Relaxed structures: R-3m KLaS2(0001) on Fd-3m Si(111)

6 cells of KLaS2(0001) on 8 of Si(111), with [1-100] along [10-1]; the film is strained by +3.8% and +3.8% in the plane and −3.2% along its normal. The learned potential PET-MAD placed the film on the substrate, for up to three pairs of terminations. DFT then relaxed up to 6 Å on each side of the interface, with the rest of the substrate held and the rest of the film rigid, and the same atoms of each slab alone.

The interface (8 H, 18 K, 18 La, 36 S and 128 Si atoms), relaxed in r2SCAN+rVV10:
208
Lattice="7.6806 0 0 0 13.3032 0 0 0 61.44" pbc="T T F"
H 0.012 0.006 6.741
H 3.852 0.006 6.741
H 1.932 3.332 6.741
H 5.772 3.332 6.741
H 0.012 6.657 6.741
H 3.852 6.657 6.741
H 1.932 9.983 6.741
H 5.772 9.983 6.741
Si 0.009 0.004 8.235
Si 3.849 0.004 8.235
Si 1.929 3.33 8.235
Si 5.769 3.33 8.235
Si 0.009 6.655 8.235
Si 3.849 6.655 8.235
Si 1.929 9.981 8.235
Si 5.769 9.981 8.235
Si 1.928 1.111 8.991
Si 5.768 1.111 8.991
Si 0.008 4.437 8.991
Si 3.848 4.437 8.991
Si 1.928 7.763 8.991
Si 5.768 7.763 8.991
Si 0.008 11.088 8.991
Si 3.848 11.088 8.991
Si 1.929 1.112 11.34
Si 5.77 1.112 11.34
Si 0.009 4.438 11.34
Si 3.85 4.438 11.34
Si 1.929 7.764 11.34
Si 5.77 7.764 11.34
Si 0.009 11.09 11.34
Si 3.85 11.09 11.34
Si 0.01 2.22 12.12
Si 3.85 2.22 12.12
Si 1.93 5.546 12.12
Si 5.77 5.546 12.12
Si 0.01 8.872 12.12
Si 3.85 8.872 12.12
Si 1.93 12.198 12.12
Si 5.77 12.198 12.12
Si 0 2.217 14.466
Si 3.84 2.217 14.466
Si 1.92 5.543 14.466
Si 5.76 5.543 14.466
Si 0 8.869 14.466
Si 3.84 8.869 14.466
Si 1.92 12.195 14.466
Si 5.76 12.195 14.466
Si 0 0 15.25
Si 3.84 0 15.25
Si 1.92 3.326 15.25
Si 5.76 3.326 15.25
Si 0 6.652 15.25
Si 3.84 6.652 15.25
Si 1.92 9.977 15.25
Si 5.76 9.977 15.25
Si 0 0 17.602
Si 3.84 0 17.602
Si 1.92 3.326 17.602
Si 5.76 3.326 17.602
Si 0 6.652 17.602
Si 3.84 6.652 17.602
Si 1.92 9.977 17.602
Si 5.76 9.977 17.602
Si 1.92 1.109 18.386
Si 5.76 1.109 18.386
Si 0 4.434 18.386
Si 3.84 4.434 18.386
Si 1.92 7.76 18.386
Si 5.76 7.76 18.386
Si 0 11.086 18.386
Si 3.84 11.086 18.386
Si 1.92 1.109 20.738
Si 5.76 1.109 20.738
Si 0 4.434 20.738
Si 3.84 4.434 20.738
Si 1.92 7.76 20.738
Si 5.76 7.76 20.738
Si 0 11.086 20.738
Si 3.84 11.086 20.738
Si 0 2.217 21.522
Si 3.84 2.217 21.522
Si 1.92 5.543 21.522
Si 5.76 5.543 21.522
Si 0 8.869 21.522
Si 3.84 8.869 21.522
Si 1.92 12.195 21.522
Si 5.76 12.195 21.522
Si 0 2.217 23.873
Si 3.84 2.217 23.873
Si 1.92 5.543 23.873
Si 5.76 5.543 23.873
Si 0 8.869 23.873
Si 3.84 8.869 23.873
Si 1.92 12.195 23.873
Si 5.76 12.195 23.873
Si 0 0 24.657
Si 3.84 0 24.657
Si 1.92 3.326 24.657
Si 5.76 3.326 24.657
Si 0 6.652 24.657
Si 3.84 6.652 24.657
Si 1.92 9.977 24.657
Si 5.76 9.977 24.657
Si 3.833 0 27.02
Si 1.908 3.318 27.016
Si 5.732 3.34 27.015
Si 3.845 6.657 27.019
Si 7.674 6.657 27.014
Si 1.944 9.986 27.022
Si 5.762 9.968 27.018
Si 0 13.296 27.003
Si 1.898 1.104 27.809
Si 5.769 1.115 27.768
Si 7.668 4.433 27.781
Si 3.801 4.452 27.822
Si 1.915 7.763 27.793
Si 5.771 7.765 27.834
Si 0.004 11.078 27.788
Si 3.872 11.101 27.841
Si 2.016 0.973 30.179
Si 5.664 1.101 30.16
Si 3.952 4.355 30.205
Si 7.547 4.449 30.175
Si 5.622 7.651 30.217
Si 2.02 7.774 30.196
Si 3.707 10.98 30.233
Si 0.123 11.092 30.187
Si 0.04 2.142 30.435
Si 1.941 5.466 30.426
Si 7.622 8.788 30.448
Si 5.721 12.096 30.415
Si 3.807 2.188 31.065
Si 5.731 5.521 31.233
Si 3.852 8.845 31.23
Si 1.935 12.174 31.252
K 3.882 6.633 34.146
K 3.749 11.009 34.138
K 3.822 2.161 34.325
S 5.093 8.822 36.028
S 5.085 13.227 36.033
S 5.092 4.393 36.054
S 1.39 6.595 36.104
S 1.372 11.03 36.129
S 1.357 2.164 36.155
La 6.459 2.161 37.445
La 6.47 6.603 37.418
La 6.459 11.026 37.421
La 2.583 8.811 37.542
La 2.577 4.393 37.557
La 2.572 13.238 37.56
S 3.908 2.161 38.992
S 7.676 4.388 38.962
S 3.916 6.603 38.99
S 0.001 8.81 38.954
S 3.908 11.026 38.994
S 7.671 13.244 38.965
K 1.314 2.162 41.006
K 5.155 4.38 41.006
K 1.314 6.597 41.006
K 5.155 8.814 41.006
K 1.314 11.031 41.006
K 5.155 13.248 41.006
S 6.435 2.162 43.055
S 2.595 4.379 43.055
S 6.435 6.597 43.055
S 2.595 8.814 43.055
S 6.435 11.031 43.055
S 2.595 13.248 43.055
La 3.876 2.162 44.518
La 0.035 4.379 44.518
La 3.876 6.596 44.518
La 0.035 8.813 44.518
La 3.876 11.031 44.518
La 0.035 13.248 44.518
S 1.315 2.162 45.984
S 5.155 4.379 45.984
S 1.315 6.596 45.984
S 5.155 8.813 45.984
S 1.315 11.03 45.984
S 5.155 13.248 45.984
K 6.435 2.162 48.033
K 2.594 4.38 48.033
K 6.435 6.597 48.033
K 2.594 8.814 48.033
K 6.435 11.031 48.033
K 2.594 13.248 48.033
S 3.839 2.163 50.041
S 3.839 6.597 50.041
S 3.839 11.031 50.041
S 0.073 4.379 50.053
S 0.073 8.814 50.053
S 0.073 13.248 50.053
La 5.184 4.378 51.452
La 5.184 8.812 51.452
La 5.184 13.247 51.452
La 1.287 2.157 51.569
La 1.287 6.591 51.569
La 1.287 11.026 51.569
S 6.398 2.163 52.921
S 6.398 6.598 52.921
S 6.398 11.032 52.921
S 2.654 4.379 53.021
S 2.654 8.813 53.021
S 2.654 13.247 53.021
K 3.927 2.159 54.693
K 3.927 6.593 54.693
K 3.927 11.028 54.693

The strained slab of R-3m KLaS2(0001) alone (18 K, 18 La and 36 S atoms), relaxed in r2SCAN+rVV10:
72
Lattice="7.6806 0 0 0 13.3032 0 0 0 33.6" pbc="T T F"
K 3.812 2.168 6.629
K 3.813 6.603 6.63
K 3.811 11.037 6.629
S 5.088 4.385 8.3
S 5.089 8.819 8.3
S 5.088 13.253 8.3
S 1.346 2.169 8.396
S 1.346 6.603 8.395
S 1.346 11.037 8.396
La 6.454 2.164 9.749
La 6.458 6.599 9.748
La 6.456 11.033 9.748
La 2.558 4.385 9.869
La 2.559 8.819 9.871
La 2.556 13.253 9.869
S 3.902 2.166 11.275
S 7.669 4.381 11.262
S 3.901 6.601 11.276
S 7.669 8.815 11.262
S 3.901 11.034 11.275
S 7.669 13.25 11.262
K 1.305 2.165 13.283
K 5.145 4.382 13.283
K 1.305 6.599 13.283
K 5.145 8.817 13.283
K 1.305 11.034 13.283
K 5.145 13.251 13.283
S 6.425 2.165 15.332
S 2.585 4.382 15.332
S 6.425 6.599 15.332
S 2.585 8.816 15.332
S 6.425 11.034 15.332
S 2.585 13.251 15.332
La 3.866 2.164 16.795
La 0.026 4.382 16.795
La 3.866 6.599 16.795
La 0.026 8.816 16.795
La 3.866 11.033 16.795
La 0.026 13.25 16.795
S 1.305 2.164 18.262
S 5.146 4.381 18.262
S 1.305 6.599 18.262
S 5.146 8.816 18.262
S 1.305 11.033 18.262
S 5.146 13.25 18.262
K 6.425 2.165 20.311
K 2.585 4.382 20.311
K 6.425 6.599 20.311
K 2.585 8.817 20.311
K 6.425 11.034 20.311
K 2.585 13.251 20.311
S 3.83 2.165 22.319
S 0.063 4.382 22.331
S 3.83 6.6 22.319
S 0.063 8.816 22.331
S 3.83 11.034 22.319
S 0.063 13.251 22.331
La 5.174 4.381 23.729
La 5.174 8.815 23.729
La 5.174 13.249 23.729
La 1.277 2.16 23.847
La 1.277 6.594 23.847
La 1.277 11.028 23.847
S 6.388 2.166 25.199
S 6.388 6.6 25.199
S 6.388 11.034 25.199
S 2.644 4.381 25.298
S 2.644 8.816 25.298
S 2.644 13.25 25.298
K 3.918 2.161 26.971
K 3.918 6.596 26.971
K 3.918 11.03 26.971
